Relaxed structures: P42/mnm TaO2(100) on I-42d CuAlTe2(110)

11 cells of TaO2(100) on 3 of CuAlTe2(110), with [01-2] along [1-11]; the film is strained by +2.2% and −3.8% in the plane and +0.5% along its normal. The learned potential PET-MAD placed the film on the substrate, for up to three pairs of terminations. DFT then relaxed up to 6 Å on each side of the interface, with the rest of the substrate held and the rest of the film rigid, and the same atoms of each slab alone.

The interface (27 Al, 27 Cu, 110 O, 55 Ta and 54 Te atoms), relaxed in r2SCAN+rVV10:
273
Lattice="7.3394 0 0 0.1212 20.8014 0 0 0 44.8" pbc="T T F"
Te 7.248 2.566 7.008
Te 4.842 9.5 7.008
Te 2.436 16.433 7.008
Te 2.344 6.087 7.35
Te 7.277 13.021 7.35
Te 4.871 19.955 7.35
Cu 6.935 0.307 8.05
Cu 4.529 7.241 8.05
Cu 2.123 14.175 8.05
Al 1.873 3.648 8.142
Al 6.806 10.582 8.142
Al 4.4 17.515 8.142
Cu 6.497 3.397 9.302
Cu 4.091 10.33 9.302
Cu 1.685 17.264 9.302
Al 3.651 0.074 9.514
Te 3.84 2.682 9.54
Te 6.152 5.999 9.523
Al 1.245 7.007 9.514
Te 1.434 9.616 9.54
Te 3.746 12.933 9.523
Al 6.178 13.941 9.514
Te 6.367 16.549 9.54
Te 1.34 19.867 9.523
Te 0.058 2.599 11.602
Cu 2.492 3.472 11.584
Al 4.923 6.899 11.645
Te 4.991 9.533 11.602
Cu 0.086 10.406 11.584
Al 2.517 13.833 11.645
Te 2.585 16.466 11.602
Cu 5.019 17.339 11.584
Al 7.45 20.767 11.645
Te 2.444 6.05 11.673
Te 7.377 12.984 11.673
Te 4.971 19.918 11.673
Te 3.663 2.569 13.723
Te 1.257 9.503 13.723
Te 6.19 16.437 13.723
Cu 3.67 0 13.761
Al 6.136 3.467 13.761
Te 6.173 6.098 13.799
Cu 1.264 6.934 13.761
Al 3.73 10.401 13.761
Te 3.767 13.032 13.799
Cu 6.197 13.868 13.761
Al 1.324 17.334 13.761
Te 1.361 19.966 13.799
Cu 0 0 15.889
Te 7.333 2.569 15.926
Al 2.467 3.467 15.889
Te 2.504 6.098 15.851
Cu 4.933 6.934 15.889
Te 4.926 9.503 15.926
Al 0.061 10.401 15.889
Te 0.098 13.032 15.851
Cu 2.527 13.868 15.889
Te 2.52 16.437 15.926
Al 4.994 17.334 15.889
Te 5.031 19.966 15.851
Al 3.67 0 18.016
Cu 6.136 3.467 18.016
Te 6.13 6.036 17.978
Al 1.264 6.934 18.016
Cu 3.73 10.401 18.016
Te 3.724 12.97 17.978
Al 6.197 13.868 18.016
Cu 1.324 17.334 18.016
Te 1.317 19.904 17.978
Te 3.707 2.631 18.054
Te 1.301 9.565 18.054
Te 6.234 16.499 18.054
Te 2.561 16.493 20.035
Al 0.014 0.065 20.11
Te 0.153 2.695 20.07
Te 4.933 9.55 20.101
Al 2.415 13.881 20.065
Cu 4.948 17.364 20.055
Te 5.021 19.896 20.13
Cu 2.604 3.47 20.239
Te 2.517 6.044 20.237
Al 5.021 6.903 20.245
Cu 7.382 10.339 20.183
Te 7.304 12.921 20.195
Al 3.466 10.497 22.072
Te 6.157 16.404 22.059
Al 1.25 17.352 22.116
Te 3.947 2.447 22.23
Cu 5.988 13.84 22.218
Te 1.345 19.954 22.235
Cu 3.817 20.704 22.224
Al 6.369 3.424 22.332
Te 3.494 13.118 22.29
Cu 1.401 6.827 22.432
Te 1.124 9.438 22.355
Te 6.267 6.102 22.508
Te 0.631 2.309 24.137
Te 4.805 9.889 24.193
Cu 1.867 14.205 24.186
Te 2.524 16.694 24.259
Te 4.992 19.855 24.343
Te 2.84 5.513 24.371
Cu 4.81 7.231 24.444
Al 5.394 17.253 24.373
Cu 7.39 20.703 24.448
Al 0.092 10.626 24.506
Te 6.876 13.24 24.543
Al 3.482 2.781 24.801
O 6.924 17.53 25.427
O 3.296 13.6 25.535
O 5.121 15.885 25.51
O 3.165 1.264 25.728
O 5.075 2.926 25.668
O 1.489 11.066 25.712
O 1.522 19.735 25.653
O 7.105 9.336 25.776
O 7.301 4.778 26.021
Ta 1.127 18.075 26.571
Ta 5.022 1.091 26.685
Ta 6.871 2.971 26.659
Ta 2.456 12.391 26.739
Ta 4.73 14.328 26.671
Ta 3.172 20.226 26.665
Ta 5.394 8.682 26.774
O 3.347 8.89 26.831
Ta 1.555 5.159 26.947
Ta 3.549 6.874 26.861
O 1.446 7.145 26.994
Ta 6.464 16.311 26.98
Ta 0.792 9.958 27.37
O 1.074 16.247 27.494
O 2.921 18.286 27.457
O 1.383 3.112 27.561
O 4.305 12.526 27.567
O 6.854 1.195 27.682
O 3.46 4.915 27.699
O 5.482 6.809 27.674
O 6.404 14.407 27.719
O 4.892 20.09 27.736
O 1.565 13.524 27.922
O 3.685 15.324 27.933
O 0.243 19.104 28.022
O 2.13 0.298 28.095
O 2.349 10.941 28.073
O 7.061 11.441 28.103
O 4.161 2.057 28.152
O 6.08 3.996 28.182
O 6.991 8.685 28.16
O 5.523 17.369 28.156
O 4.864 9.862 28.312
O 0.916 5.546 28.737
O 3.136 7.408 28.807
Ta 0.341 0.094 29.149
Ta 2.358 2.085 29.127
Ta 1.078 7.606 29.147
Ta 3.089 9.385 29.124
Ta 1.884 15.297 29.12
Ta 3.71 17.115 29.139
Ta 4.303 3.866 29.159
Ta 6.332 5.813 29.181
Ta 5.217 11.579 29.217
Ta 7.191 13.295 29.181
Ta 5.863 19.139 29.201
O 5.957 0.074 30.237
O 0.603 1.91 30.201
O 2.551 3.783 30.247
O 0.096 15.152 30.193
O 1.976 17.061 30.172
O 4.014 18.917 30.177
O 4.611 5.613 30.274
O 1.389 9.468 30.26
O 3.496 11.35 30.268
O 5.468 13.314 30.27
O 6.65 7.437 30.354
O 2.754 14.143 30.511
O 3.267 0.969 30.592
O 5.275 2.845 30.64
O 6.047 10.412 30.599
O 0.747 12.278 30.578
O 4.694 16.092 30.554
O 6.681 17.986 30.614
O 1.393 19.876 30.6
O 7.216 4.736 30.762
O 1.896 6.695 30.835
O 3.968 8.6 30.774
Ta 5.046 1.071 31.648
Ta 7.059 2.963 31.648
Ta 1.732 4.854 31.648
Ta 3.745 6.745 31.648
Ta 5.758 8.636 31.648
Ta 0.431 10.527 31.648
Ta 2.443 12.418 31.648
Ta 4.456 14.309 31.648
Ta 6.469 16.2 31.648
Ta 1.142 18.091 31.648
Ta 3.155 19.982 31.648
O 6.805 1.205 32.737
O 1.478 3.096 32.737
O 3.491 4.987 32.737
O 5.503 6.878 32.737
O 0.177 8.769 32.737
O 2.189 10.66 32.737
O 4.202 12.551 32.737
O 6.215 14.442 32.737
O 0.888 16.333 32.737
O 2.9 18.224 32.737
O 4.913 20.115 32.737
O 2.161 0.23 33.125
O 4.173 2.121 33.125
O 6.186 4.012 33.125
O 0.859 5.903 33.125
O 2.872 7.794 33.125
O 4.885 9.685 33.125
O 6.897 11.577 33.125
O 1.571 13.468 33.125
O 3.583 15.359 33.125
O 5.596 17.25 33.125
O 0.269 19.141 33.125
Ta 0.362 0.144 34.117
Ta 2.374 2.035 34.117
Ta 4.387 3.926 34.117
Ta 6.4 5.817 34.117
Ta 1.073 7.708 34.117
Ta 3.086 9.599 34.117
Ta 5.098 11.49 34.117
Ta 7.111 13.381 34.117
Ta 1.784 15.272 34.117
Ta 3.797 17.163 34.117
Ta 5.81 19.054 34.117
O 5.916 0.04 35.214
O 0.589 1.931 35.214
O 2.602 3.822 35.214
O 4.615 5.713 35.214
O 6.627 7.604 35.214
O 1.301 9.495 35.214
O 3.313 11.386 35.214
O 5.326 13.277 35.214
O 7.339 15.168 35.214
O 2.012 17.059 35.214
O 4.025 18.95 35.214
O 3.154 1.106 35.765
O 5.167 2.997 35.765
O 7.18 4.888 35.765
O 1.853 6.779 35.765
O 3.866 8.67 35.765
O 5.878 10.561 35.765
O 0.551 12.452 35.765
O 2.564 14.343 35.765
O 4.577 16.234 35.765
O 6.59 18.125 35.765
O 1.263 20.016 35.765
Ta 5.035 1.103 36.517
Ta 7.048 2.994 36.517
Ta 1.721 4.885 36.517
Ta 3.734 6.776 36.517
Ta 5.747 8.667 36.517
Ta 0.42 10.558 36.517
Ta 2.433 12.449 36.517
Ta 4.445 14.34 36.517
Ta 6.458 16.231 36.517
Ta 1.131 18.122 36.517
Ta 3.144 20.013 36.517
O 6.298 1.786 37.828
O 0.972 3.677 37.828
O 2.984 5.568 37.828
O 4.997 7.459 37.828
O 7.01 9.35 37.828
O 1.683 11.241 37.828
O 3.695 13.133 37.828
O 5.708 15.024 37.828
O 0.381 16.915 37.828
O 2.394 18.806 37.828
O 4.407 20.697 37.828

The strained slab of P42/mnm TaO2(100) alone (110 O and 55 Ta atoms), relaxed in r2SCAN+rVV10:
165
Lattice="7.3394 0 0 0.1212 20.8014 0 0 0 25.6" pbc="T T F"
O 5.952 2.221 6.567
O 0.432 4.135 6.645
O 4.571 7.892 6.587
O 6.436 9.766 6.588
O 5.244 15.531 6.591
O 7.22 17.304 6.589
O 3.074 13.73 6.834
O 3.635 0.555 6.872
O 2.285 6.229 6.87
O 1.01 11.864 6.851
O 1.75 19.426 6.86
Ta 5.221 1.111 7.88
Ta 1.673 4.752 7.915
Ta 3.829 6.758 7.875
Ta 0.324 10.348 7.884
Ta 4.596 14.347 7.882
Ta 1.077 17.921 7.903
Ta 2.386 12.424 7.991
Ta 3.112 20.019 8.005
Ta 7.03 2.98 8.105
Ta 5.686 8.659 8.09
Ta 6.436 16.219 8.086
O 3.613 4.819 8.602
O 1.623 2.88 8.725
O 0.284 8.522 8.688
O 2.256 10.514 8.662
O 4.286 12.417 8.677
O 6.392 14.244 8.718
O 1.031 16.093 8.722
O 2.992 18.088 8.674
O 5.015 19.98 8.658
O 7.004 1.012 8.751
O 5.618 6.71 8.787
O 4.237 2.072 9.224
O 2.921 7.767 9.216
O 6.896 11.478 9.232
O 3.643 15.318 9.213
O 0.276 19.038 9.234
O 6.154 4.093 9.32
O 0.875 5.794 9.293
O 4.77 9.752 9.301
O 1.584 13.423 9.337
O 5.527 17.307 9.288
O 2.178 0.186 9.366
Ta 4.333 3.849 10.335
Ta 1.127 7.639 10.342
Ta 0.334 0.04 10.394
Ta 2.461 2.049 10.379
Ta 6.463 5.869 10.417
Ta 2.978 9.507 10.367
Ta 5.152 11.523 10.366
Ta 7.081 13.28 10.383
Ta 1.857 15.265 10.385
Ta 3.731 17.082 10.365
Ta 5.86 19.089 10.367
O 0.615 1.898 11.341
O 2.579 3.839 11.35
O 4.64 5.709 11.312
O 3.286 11.349 11.29
O 5.296 13.304 11.347
O 7.351 15.137 11.336
O 4.008 18.945 11.305
O 5.886 0.066 11.354
O 6.648 7.611 11.378
O 1.258 9.476 11.354
O 1.965 17.068 11.352
O 3.265 0.954 11.802
O 5.283 2.869 11.767
O 7.286 4.736 11.79
O 1.992 6.61 11.789
O 3.974 8.521 11.757
O 5.972 10.425 11.773
O 0.67 12.296 11.789
O 2.675 14.179 11.79
O 4.687 16.106 11.774
O 6.68 17.99 11.777
O 1.379 19.864 11.803
Ta 5.039 1.065 12.836
Ta 7.052 2.956 12.836
Ta 1.725 4.847 12.836
Ta 3.738 6.738 12.836
Ta 5.751 8.629 12.836
Ta 0.424 10.52 12.836
Ta 2.437 12.411 12.836
Ta 4.449 14.302 12.836
Ta 6.462 16.194 12.836
Ta 1.135 18.084 12.836
Ta 3.148 19.976 12.836
O 6.798 1.198 13.926
O 1.471 3.089 13.926
O 3.484 4.98 13.926
O 5.496 6.872 13.926
O 0.17 8.763 13.926
O 2.182 10.653 13.926
O 4.195 12.545 13.926
O 6.208 14.436 13.926
O 0.881 16.327 13.926
O 2.894 18.218 13.926
O 4.906 20.109 13.926
O 2.154 0.224 14.314
O 4.167 2.115 14.314
O 6.179 4.006 14.314
O 0.853 5.897 14.314
O 2.865 7.788 14.314
O 4.878 9.679 14.314
O 6.891 11.57 14.314
O 1.564 13.461 14.314
O 3.576 15.352 14.314
O 5.589 17.243 14.314
O 0.262 19.134 14.314
Ta 0.355 0.137 15.306
Ta 2.368 2.028 15.306
Ta 4.38 3.919 15.306
Ta 6.393 5.81 15.306
Ta 1.066 7.702 15.306
Ta 3.079 9.592 15.306
Ta 5.092 11.483 15.306
Ta 7.104 13.375 15.306
Ta 1.777 15.266 15.306
Ta 3.79 17.157 15.306
Ta 5.803 19.048 15.306
O 5.909 0.034 16.403
O 0.583 1.925 16.403
O 2.595 3.816 16.403
O 4.608 5.707 16.403
O 6.621 7.598 16.403
O 1.294 9.489 16.403
O 3.307 11.38 16.403
O 5.319 13.271 16.403
O 7.332 15.162 16.403
O 2.005 17.053 16.403
O 4.018 18.944 16.403
O 3.148 1.1 16.953
O 5.16 2.991 16.953
O 7.173 4.882 16.953
O 1.846 6.773 16.953
O 3.859 8.664 16.953
O 5.871 10.555 16.953
O 0.545 12.446 16.953
O 2.557 14.337 16.953
O 4.57 16.228 16.953
O 6.583 18.119 16.953
O 1.256 20.01 16.953
Ta 5.029 1.096 17.706
Ta 7.041 2.987 17.706
Ta 1.714 4.878 17.706
Ta 3.727 6.769 17.706
Ta 5.74 8.661 17.706
Ta 0.413 10.552 17.706
Ta 2.426 12.443 17.706
Ta 4.439 14.334 17.706
Ta 6.451 16.225 17.706
Ta 1.124 18.116 17.706
Ta 3.137 20.007 17.706
O 6.291 1.78 19.017
O 0.965 3.671 19.017
O 2.977 5.562 19.017
O 4.99 7.453 19.017
O 7.003 9.344 19.017
O 1.676 11.235 19.017
O 3.689 13.126 19.017
O 5.701 15.017 19.017
O 0.375 16.908 19.017
O 2.387 18.799 19.017
O 4.4 20.69 19.017
